Relaxed structures: amorphous Ge21Te55Se24

A learned potential made each cell by melting and quenching, and DFT then relaxed it at 0 K.

A cell of the glass, with its volume free (21 Ge, 24 Se and 55 Te atoms), relaxed in r2SCAN+rVV10:
100
Lattice="15.1653 0 0 0 15.1653 0 0 0 15.1653" pbc="T T T"
Se 13.941 14.895 0.206
Se 10.257 9.641 0.375
Te 4.9 12.959 0.485
Te 7.129 11.425 0.636
Ge 10.656 11.864 1.265
Te 0.394 6.207 1.526
Se 7.479 3.63 1.598
Ge 8.412 1.432 1.753
Se 10.816 1.527 1.835
Te 4.731 8.356 2.01
Te 2.467 9.862 2.009
Te 0.404 2.014 2.145
Te 11.899 7.702 2.137
Se 1.429 13.305 2.341
Ge 3.516 12.192 2.538
Se 4.117 0.921 2.628
Te 12.756 12.382 2.684
Te 8.669 12.574 2.76
Te 2.601 5.559 2.959
Ge 1.931 0.258 3.328
Se 8.007 8.243 3.433
Te 13.586 6.086 3.774
Te 7.865 0.692 4.225
Ge 10.321 8.145 4.184
Te 11.114 14.028 4.171
Ge 5.34 15.14 4.402
Te 4.853 12.577 4.773
Te 0.125 8.619 4.893
Te 10.879 2.607 5.119
Te 13.54 2.206 5.165
Te 1.35 4.481 5.21
Se 11.133 10.167 5.212
Te 4.97 3.712 5.311
Te 7.653 4.521 5.265
Te 4.399 7.701 5.376
Te 14.036 14.586 5.365
Ge 7.012 8.247 5.638
Te 1.497 0.371 5.882
Te 11.349 6.395 5.981
Te 1.367 10.773 6.24
Te 4.844 1.301 6.639
Te 7.679 10.507 6.76
Se 7.917 6.421 6.944
Te 9.512 13.776 7.132
Ge 14.64 7.677 7.249
Ge 11.35 8.823 7.152
Ge 3.022 9.07 7.19
Ge 2.741 5.228 7.38
Te 13.608 5.381 7.734
Te 10.235 2.838 7.908
Se 1.617 7.454 8.401
Te 0.946 3.496 8.507
Se 13.286 9.256 8.461
Te 9.163 9.274 8.676
Se 4.595 9.657 8.842
Te 0.465 13.825 8.848
Te 7.215 14.348 8.842
Te 12.328 1.533 8.949
Te 3.205 13.455 8.915
Te 6.617 3.816 8.978
Te 11.417 13.97 9.009
Te 4.912 5.927 9.394
Te 2.737 1.927 9.917
Ge 3.304 11.15 10.179
Te 0.982 10.456 11.135
Te 6.155 2.194 11.176
Te 8.032 13.322 11.222
Se 12.412 4.804 11.346
Ge 0.33 12.977 11.306
Te 6.933 10.802 11.361
Te 6.252 7.12 11.506
Te 11.361 10.164 11.652
Se 13.152 13.183 11.743
Se 14.833 1.776 11.836
Te 9.813 7.891 11.974
Te 3.44 3.546 12.07
Se 4.558 11.211 12.198
Ge 12.967 2.927 12.719
Te 8.071 3.794 12.663
Te 1.04 4.949 12.714
Ge 11.513 6.218 13.048
Te 2.18 7.431 12.988
Se 1.742 13.971 12.958
Se 11.039 1.602 13.086
Ge 4.659 6.8 13.512
Ge 0.374 0.557 13.807
Se 13.281 7.53 14.012
Ge 12.182 9.654 14.042
Ge 13.002 13.129 14.115
Te 5.431 1.099 14.351
Se 10.652 13.193 14.414
Ge 6.422 3.5 14.612
Te 7.943 0.094 14.742
Te 5.887 8.741 14.702
Te 9.823 5.203 14.849
Se 13.389 3.703 14.941
Se 13.944 11.039 14.853
Se 4.502 4.872 14.952
Se 1.793 1.944 15.134
Ge 11.134 2.903 15.087

A cell of the glass, with its volume free (21 Ge, 24 Se and 55 Te atoms), relaxed in r2SCAN+rVV10:
100
Lattice="14.9746 0 0 0 14.9746 0 0 0 14.9746" pbc="T T T"
Te 1.457 10.835 0.056
Ge 10.347 1.252 0.319
Te 14.147 5.401 0.542
Te 6.104 5.43 0.596
Se 3.93 14.021 0.66
Se 11.345 14.096 0.701
Ge 9.981 5.651 0.942
Te 7.726 1.557 0.984
Te 0.005 12.966 1.136
Te 3.911 11.512 1.166
Ge 8.131 4.114 1.544
Te 13.832 8.076 1.466
Se 1.216 1.615 1.632
Se 11.636 2.83 1.591
Te 4.681 3.156 1.731
Te 2.786 7.57 1.905
Te 7.86 12.716 1.917
Ge 2.004 14.337 2.06
Te 7.966 9.131 2.23
Te 2.338 4.876 2.382
Ge 10.165 13.628 2.733
Se 10.937 6.309 3.002
Te 11.752 9.891 3.014
Ge 0.189 2.122 3.738
Ge 11.507 1.897 3.803
Te 14.432 4.684 3.827
Se 9.536 0.59 3.941
Se 7.883 3.776 3.877
Te 6.796 7.328 3.968
Se 4.817 10.615 4.174
Se 13.41 0.566 4.272
Se 6.406 14.447 4.332
Te 11.61 12.318 4.395
Ge 9.778 4.986 4.64
Te 2.303 13.726 4.613
Se 14.935 10.311 4.692
Ge 4.755 12.845 5.032
Te 2.006 2.208 5.585
Se 11.296 3.419 5.63
Se 2.422 7.678 5.57
Te 12.862 9.018 5.569
Ge 6.424 9.437 5.558
Te 4.87 5.055 5.674
Te 8.579 10.924 5.655
Te 0.244 4.161 6.533
Te 8.967 6.658 6.476
Ge 1.207 9.467 6.532
Ge 6.67 14.711 6.771
Ge 3.944 6.919 7.254
Se 5.304 12.819 7.333
Te 6.542 3.84 7.5
Se 2.675 10.959 7.606
Te 9.073 14.732 7.682
Te 5.058 1.537 7.761
Se 13.13 14.454 7.839
Te 5.749 8.668 7.923
Se 14.506 8.827 8.035
Te 9.564 10.232 8.116
Te 12.604 6.356 8.151
Te 13.567 11.956 8.258
Se 1.877 14.363 8.263
Te 10.105 5.168 8.532
Ge 1.139 12.214 8.978
Se 1.242 2.897 9.393
Te 3.078 5.93 9.464
Te 8.381 1.699 9.774
Te 12.041 2.614 9.913
Te 7.794 11.531 9.852
Ge 12.699 0.085 10.073
Ge 1.402 0.65 10.19
Ge 2.217 8.373 10.257
Ge 14.328 3.532 10.74
Te 13.685 6.085 10.712
Te 10.934 13.409 11.077
Te 6.156 7.428 11.366
Se 4.301 9.307 11.405
Te 14.258 9.842 11.431
Te 4.265 13.018 11.433
Te 3.694 0.746 11.49
Te 10.241 8.616 11.54
Ge 7.79 9.509 11.484
Te 1.743 11.706 11.523
Se 14.579 14.799 11.53
Ge 9.387 0.373 11.817
Te 7.125 3.63 11.877
Te 9.076 6.032 12.136
Te 1.048 7.304 12.641
Se 2.181 4.791 12.873
Te 7.286 14.358 13.013
Se 10.72 1.972 13.084
Te 0.296 3.157 13.179
Ge 6.489 1.823 13.591
Te 13.115 11.062 13.623
Te 6.755 10.484 13.702
Te 11.756 5.288 14.009
Te 3.353 8.078 14.201
Se 4.17 1.973 14.331
Te 12.033 8.596 14.31
Te 9.139 11.61 14.613
Te 8.304 7.453 14.887

A cell of the glass, with its volume free (21 Ge, 24 Se and 55 Te atoms), relaxed in r2SCAN+rVV10:
100
Lattice="15.07 0 0 0 15.07 0 0 0 15.07" pbc="T T T"
Te 5.625 13.186 0.008
Te 10.791 0.122 0.114
Te 5.897 4.52 0.167
Te 0.421 10.887 0.395
Ge 5.734 0.645 0.61
Se 3.452 1.331 0.768
Te 12.011 9.85 0.883
Ge 3.539 3.716 1.022
Se 9.568 3.478 1.135
Te 0.814 13.501 1.113
Te 1.037 6.892 1.198
Ge 9.07 5.734 1.731
Te 3.874 8.522 1.792
Te 6.346 9.772 1.786
Te 9.729 10.512 2.221
Se 0.36 2.003 2.387
Te 12.938 2.506 2.387
Se 6.743 1.364 2.684
Te 6.644 5.674 2.702
Te 5.654 12.282 2.843
Te 13.01 13.038 3.047
Se 10.806 6.42 3.221
Te 8.796 15.05 3.249
Se 3.384 4.294 3.341
Te 14.659 5.988 3.366
Ge 1.076 3.871 3.744
Se 1.53 11.523 3.907
Te 3.922 14.743 4.288
Ge 10.619 10.617 4.742
Te 8.57 3.473 4.796
Te 12.469 1.424 4.883
Se 7.899 7.665 4.9
Te 12.645 9.01 4.859
Se 11.247 12.939 4.931
Ge 14.68 12.445 4.962
Se 4.966 11.047 5.14
Ge 9.52 5.925 5.179
Ge 3.129 12.52 5.385
Te 7.935 13.579 5.505
Se 1.017 3.216 6.045
Se 13.271 5.539 6.127
Ge 13.69 3.218 6.348
Te 0.205 14.568 6.31
Ge 14.023 10.52 6.444
Te 5.786 15.013 6.449
Te 5.619 3.35 6.46
Se 0.883 9.001 6.533
Te 4.661 5.961 6.606
Se 9.182 10.585 6.631
Te 9.863 2.235 6.898
Ge 6.744 7.436 7.007
Te 10.996 6.018 7.307
Te 1.991 12.996 7.694
Te 5.539 9.584 7.866
Te 3.752 2.43 8.332
Ge 10.351 9.164 8.339
Se 8.422 6.942 8.569
Te 12.957 2.397 8.665
Ge 0.89 8.388 8.804
Te 12.856 10.903 8.843
Te 8.108 3.183 8.908
Te 11.549 13.339 8.956
Se 13.724 7.682 9.305
Te 5.398 12.842 9.324
Te 7.236 14.903 9.427
Ge 0.046 3.922 9.519
Se 2.273 6.593 9.582
Se 1.058 1.63 9.942
Se 1.887 10.104 10.126
Ge 6.804 9.495 10.19
Te 9.126 10.58 10.345
Te 5.437 2.332 10.549
Te 13.443 14.613 10.456
Te 9.888 2.504 10.999
Te 6.342 7.018 10.98
Ge 2.366 8.128 11.411
Ge 13.85 7.043 11.623
Te 5.337 11.193 11.576
Ge 2.179 1.731 12.009
Te 14.028 4.458 11.955
Te 2.049 13.139 11.979
Te 3.601 3.895 12.226
Se 11.848 8.237 12.195
Se 3.758 15.013 12.212
Te 9.244 4.932 12.398
Te 13.38 12.809 12.674
Te 7.326 14.113 12.739
Te 4.487 7.792 12.892
Se 0.496 8.057 12.92
Te 10.062 13.491 13.184
Se 0.448 1.438 13.627
Te 12.116 1.996 13.565
Te 7.108 1.724 13.721
Ge 0.357 14.118 13.678
Ge 10.83 4.129 14.291
Ge 11.379 7.743 14.486
Te 1.551 4.718 14.679
Te 8.805 7.274 14.665
Te 2.947 10.113 14.758
Se 12.483 5.71 15.066

A cell of the glass, with its volume free (21 Ge, 24 Se and 55 Te atoms), relaxed in r2SCAN+rVV10:
100
Lattice="15.056 0 0 0 15.056 0 0 0 15.056" pbc="T T T"
Se 9.198 2.857 0.04
Ge 14.782 1.181 0.659
Te 2.946 4.078 0.708
Ge 6.617 11.515 0.705
Te 0.094 12.251 0.747
Te 5.084 13.647 0.868
Te 12.031 10.035 0.96
Se 11.342 5.978 1.068
Te 12.221 0.962 1.158
Te 0.584 8.191 1.374
Te 0.281 3.603 1.518
Se 8.784 8.213 1.641
Se 5.192 9.858 1.739
Ge 6.435 7.821 1.761
Te 1.23 14.46 1.849
Se 6.104 2.559 1.923
Se 8.568 12.111 1.913
Te 8.047 4.171 1.964
Se 9.087 0.511 2.828
Te 11.972 3.064 2.873
Te 13.466 8.676 2.97
Ge 8.765 10.088 3.113
Ge 6.873 1.014 3.615
Te 5.186 14.048 3.607
Te 5.602 6.286 3.668
Te 2.497 11.279 3.8
Te 2.69 2.323 4.25
Te 1.937 5.041 4.317
Se 10.709 10.507 4.435
Se 13.713 12.851 4.718
Te 10.332 14.578 4.802
Te 2.486 8.81 5.049
Te 6.948 9.981 4.955
Ge 11.674 1.75 5.106
Te 9.168 6.556 5.178
Ge 0.787 12.121 5.531
Se 13.955 1.6 5.794
Te 6.928 2.396 5.816
Ge 5.434 7.349 6.11
Te 14.067 4.811 6.156
Te 13.501 7.523 6.295
Ge 9.163 10.56 6.286
Te 4.243 1.874 6.415
Ge 14.098 14.404 6.489
Se 10.411 3.066 6.663
Te 3.126 5.903 6.653
Se 1.388 14.119 6.716
Ge 10.963 7.338 6.902
Te 4.303 9.535 7.2
Te 0.474 10.273 7.327
Te 7.502 6.294 7.374
Te 8.294 12.58 7.687
Ge 12.142 4.194 7.851
Se 10.294 9.343 7.998
Te 12.661 13.805 8.543
Te 2.02 3.487 8.839
Te 4.098 13.322 8.846
Se 10.944 5.96 8.878
Te 6.133 0.165 9.03
Te 6.885 10.259 9.077
Ge 14.32 11.827 9.068
Te 9.346 1.196 9.314
Te 13.338 2.586 9.692
Te 6.252 4.068 9.671
Te 4.356 6.029 9.843
Te 14.465 6.969 10.047
Se 12.988 10.088 10.077
Te 2.103 1.102 10.257
Ge 0.168 4.497 10.408
Se 0.914 12.481 10.656
Te 5.473 11.997 10.832
Te 9.788 12.234 10.804
Se 9.521 3.281 10.89
Te 6.118 7.913 10.964
Te 1.667 8.306 11.136
Ge 9.401 14.724 11.41
Ge 5.805 0.569 11.659
Ge 11.609 2.53 11.736
Ge 0.702 10.602 12.128
Te 5.326 3.106 12.176
Te 11.132 7.836 12.339
Se 11.486 0.272 12.455
Ge 1.609 2.013 12.643
Se 1.002 4.312 12.62
Te 13.183 10.607 12.569
Se 4.102 14.277 12.583
Te 9.064 6.053 12.774
Te 4.376 9.26 12.782
Se 7.688 14.984 13.006
Se 12.589 3.946 13.343
Se 14.798 0.723 13.351
Te 7.466 10.547 13.485
Te 9.936 11.857 13.591
Te 3.408 6.927 14.032
Te 2.189 11.437 14.101
Ge 10.549 4.634 14.328
Te 3.527 1.639 14.408
Se 14.47 7.137 14.377
Ge 12.183 7.757 14.727
Te 5.842 6.019 14.966

A cell of the glass, with its volume free (21 Ge, 24 Se and 55 Te atoms), relaxed in r2SCAN+rVV10:
100
Lattice="15.0779 0 0 0 15.0779 0 0 0 15.0779" pbc="T T T"
Te 9.281 2.875 0.038
Te 13.074 14.251 0.43
Te 1.715 7.87 0.502
Te 0.595 15.049 0.808
Te 12.684 8.268 0.933
Te 10.435 11.581 0.862
Se 6.396 0.423 1.021
Ge 6.775 2.734 0.998
Ge 10.907 4.875 0.991
Se 1.811 3.792 1.094
Ge 14.696 4.482 1.737
Se 9.207 6.493 1.707
Te 0.501 11.058 1.709
Ge 14.757 7.017 1.909
Te 6.816 9.23 1.919
Te 7.901 11.943 1.895
Se 3.969 13.509 2.295
Te 10.412 1.325 2.359
Ge 8.289 14.673 2.38
Ge 10.941 7.657 2.814
Te 2.843 11.371 3.148
Te 13.525 12.336 3.143
Te 6.153 3.637 3.343
Ge 11.616 4.273 3.47
Te 4.017 7.095 3.509
Se 13.887 3.389 3.678
Se 10.324 9.655 3.932
Te 1.386 1.03 4.04
Te 0.125 8.443 4.085
Ge 7.987 9.206 4.197
Ge 3.704 14.946 4.203
Te 12.305 14.992 4.293
Ge 5.744 1.32 4.479
Se 11.982 6.413 4.534
Te 2.569 4.991 4.584
Se 7.596 14.953 4.701
Te 10.007 3.046 5.173
Se 7.736 7.168 5.381
Ge 5.415 7.549 5.689
Te 13.028 10.867 5.689
Te 7.123 11.146 5.704
Ge 0.963 6.696 5.774
Te 10.801 12.696 6.043
Se 4.957 9.87 6.208
Te 3.835 13.442 6.329
Te 0.288 12.319 6.36
Te 1.541 2.25 6.572
Se 5.431 2.207 6.687
Se 2.204 8.383 7.005
Te 12.662 0.15 7.068
Te 13.906 2.586 7.095
Te 9.542 4.746 7.402
Se 5.095 5.905 7.418
Te 14.345 6.081 7.679
Te 11.034 7.511 7.706
Ge 5.073 0.143 7.801
Te 9.221 0.359 7.891
Te 9.816 11.266 8.344
Ge 3.175 6.812 8.472
Te 12.264 9.998 8.773
Se 7.035 14.284 8.81
Te 14.862 13.04 8.956
Te 1.373 5.002 9.158
Se 3.401 0.768 9.4
Te 7.318 8.708 9.371
Te 10.776 3.324 9.626
Te 0.205 8.947 9.95
Te 10.388 14.014 9.978
Te 9.663 7.399 10.103
Te 1.483 11.346 10.343
Te 6.296 4.715 10.408
Se 3.669 8.07 10.408
Te 0.104 1.924 10.479
Te 12.467 5.043 10.895
Ge 5.842 7.24 10.937
Te 5.025 12.599 10.856
Ge 4.447 0.008 11.373
Te 13.791 0.038 11.92
Se 3.047 3.856 11.908
Te 11.192 0.933 11.961
Se 6.372 1.299 12.008
Te 11.807 11.683 11.99
Ge 5.298 3.375 12.443
Te 14.057 8.402 12.396
Ge 1.645 2.039 12.565
Se 8.141 10.376 12.568
Te 8.71 5.016 12.887
Ge 6.629 12.183 12.893
Se 2.819 0.009 13.102
Te 11.079 6.202 13.19
Te 0.918 6.633 13.285
Se 8.257 13.875 13.332
Te 4.003 9.699 13.352
Te 5.782 7.57 13.538
Ge 9.67 11.941 13.483
Te 13.642 11.885 14.097
Se 5.301 4.042 14.735
Se 5.111 11.557 14.664
Ge 0.535 2.354 14.752
Se 13.545 3.531 14.885

A cell of the glass, with its volume free (21 Ge, 24 Se and 55 Te atoms), relaxed in r2SCAN+rVV10:
100
Lattice="15.1152 0 0 0 15.1152 0 0 0 15.1152" pbc="T T T"
Se 8.984 6.469 0.12
Se 4.636 8.423 0.526
Te 9.894 10.138 0.502
Te 0.806 7.823 0.594
Ge 3.881 10.665 0.679
Te 8.998 14.193 0.822
Se 12.211 4.461 0.949
Te 3.127 1.934 1.24
Te 7.898 2.008 1.206
Te 2.106 13.663 1.431
Te 6.789 4.714 1.492
Se 1.701 11.097 1.531
Te 13.148 13.545 1.527
Te 13.869 1.143 2.089
Te 1.376 4.025 2.124
Te 10.854 8.347 2.523
Te 5.471 11.839 2.527
Te 14.285 6.629 3.076
Te 12.406 10.492 3.261
Te 9.125 12.154 3.634
Se 5.611 3.986 3.71
Ge 3.452 13.278 3.656
Te 7.668 8.47 3.841
Te 10.345 0.828 3.932
Ge 3.527 2.212 3.872
Te 3.377 8.03 3.912
Te 0.696 0.792 3.989
Te 7.585 0.324 4.223
Te 14.701 9.149 4.227
Ge 5.41 9.664 4.191
Te 14.906 12.385 4.594
Se 4.469 0.02 4.742
Te 10.162 5.054 4.685
Te 12.219 6.884 5.082
Te 11.129 13.57 5.137
Se 2.275 11.954 5.283
Te 7.207 2.846 5.405
Te 8.709 10.269 5.669
Se 13.691 3.483 6.017
Ge 14.705 1.365 6.278
Ge 3.577 8.483 6.461
Te 5.005 10.697 6.578
Se 13.049 14.969 7.026
Se 5.128 6.809 7.141
Ge 10.15 4.396 7.191
Ge 14.731 13.075 7.296
Te 9.969 1.805 7.443
Se 1.422 8.389 7.448
Te 1.774 0.996 7.713
Te 7.161 14.13 7.669
Se 12.58 11.769 7.762
Te 9.557 12.699 7.905
Se 7.991 5.158 7.976
Te 13.005 9.28 8.015
Ge 13.759 4.126 8.321
Se 0.846 4.868 8.837
Te 11.763 5.705 8.78
Te 5.335 2.605 8.864
Ge 5.129 7.385 9.428
Te 9.207 8.54 9.358
Ge 0.913 2.592 9.588
Ge 1.858 9.115 9.704
Ge 7.543 3.684 9.824
Se 1.096 11.36 9.765
Se 13.68 2.323 9.896
Se 4.195 9.539 9.948
Te 9.54 2.035 10.136
Te 8.358 11.149 10.228
Te 13.25 13.544 10.399
Te 4.105 14.038 10.406
Se 3.912 5.654 10.46
Te 6.849 14.188 10.466
Ge 7.244 7.461 10.692
Te 12.73 9.203 10.781
Ge 4.233 1.476 10.951
Ge 14.298 11.253 11.188
Se 2.095 2.313 11.617
Te 0.825 7.793 11.707
Te 7.601 5.206 11.941
Ge 3.201 6.917 12.343
Te 9.92 11.923 12.336
Se 11.482 5.2 12.543
Se 6.945 8.842 12.646
Te 14.057 15.032 12.648
Te 5.597 1.931 13.111
Te 1.161 13.437 13.145
Ge 4.623 8.788 13.222
Te 4.048 11.391 13.294
Se 15.108 4.542 13.395
Se 14.891 11.339 13.495
Te 10.277 8.233 13.66
Te 9.045 2.523 13.859
Te 7.309 13.174 13.904
Se 3.563 5.271 14.033
Ge 13.167 5.605 14.171
Te 13.242 8.187 14.547
Te 4.957 14.779 14.54
Ge 10.356 4.612 14.573
Te 11.586 14.397 14.561
Ge 1.453 5.42 15.068
